Relaxed structures: P-3m1 Ge2As2Te5(0001) on Fd-3m Ge(111)

1 cell of Ge2As2Te5(0001) on 1 of Ge(111), with [2-1-10] along [10-1]; the film is strained by −2.7% and −2.7% in the plane and +2.9% along its normal. The learned potential PET-MAD placed the film on the substrate, for up to three pairs of terminations. DFT then relaxed up to 6 Å on each side of the interface, with the rest of the substrate held and the rest of the film rigid, and the same atoms of each slab alone.

The interface (4 As, 18 Ge, 1 H and 10 Te atoms), relaxed in r2SCAN+rVV10:
33
Lattice="4.0008 0 0 -2.0004 3.4648 0 0 0 69.12" pbc="T T F"
H 2.011 1.156 6.649
Ge 2.009 1.157 8.191
Ge 0.008 2.312 8.97
Ge 0.007 2.311 11.415
Ge 0.007 0.001 12.237
Ge 0 0 14.686
Ge 2 1.155 15.503
Ge 2 1.155 17.953
Ge 0 2.31 18.77
Ge 0 2.31 21.22
Ge 0 0 22.036
Ge -1.993 3.459 24.493
Ge 2.007 1.149 25.315
Ge 2.023 1.139 27.773
Ge 0.024 2.292 28.643
Te 3.974 0.013 30.949
As 1.973 1.165 32.544
Te -0.007 2.312 34.511
Ge 3.97 0.012 36.233
Te 1.97 1.172 38.048
Ge -0.029 2.323 39.864
Te 3.971 0.018 41.61
As 1.975 1.169 43.517
Te -0.028 2.328 45.108
Te 3.967 0.015 48.359
As 1.968 1.167 49.949
Te -0.032 2.326 51.857
Ge 3.97 0.012 53.603
Te 1.97 1.172 55.418
Ge -0.029 2.323 57.234
Te 3.974 0.019 58.976
As 1.976 1.17 60.843
Te -0.029 2.329 62.461

The strained slab of P-3m1 Ge2As2Te5(0001) alone (4 As, 4 Ge and 10 Te atoms), relaxed in r2SCAN+rVV10:
18
Lattice="4.0008 0 0 -2.0004 3.4648 0 0 0 44.8" pbc="T T F"
Te -1.983 3.451 6.685
As 2.003 1.144 8.261
Te 0.023 2.292 10.149
Ge -1.992 3.45 11.9
Te 2.009 1.146 13.715
Ge 0.011 2.296 15.531
Te -1.99 3.456 17.277
As 2.015 1.143 19.184
Te 0.012 2.302 20.775
Te 2.006 3.453 24.026
As 2.008 1.141 25.616
Te 0.007 2.299 27.524
Ge -1.992 3.45 29.27
Te 2.009 1.146 31.085
Ge 0.011 2.296 32.901
Te -1.987 3.457 34.642
As 2.015 1.143 36.51
Te 0.011 2.303 38.128
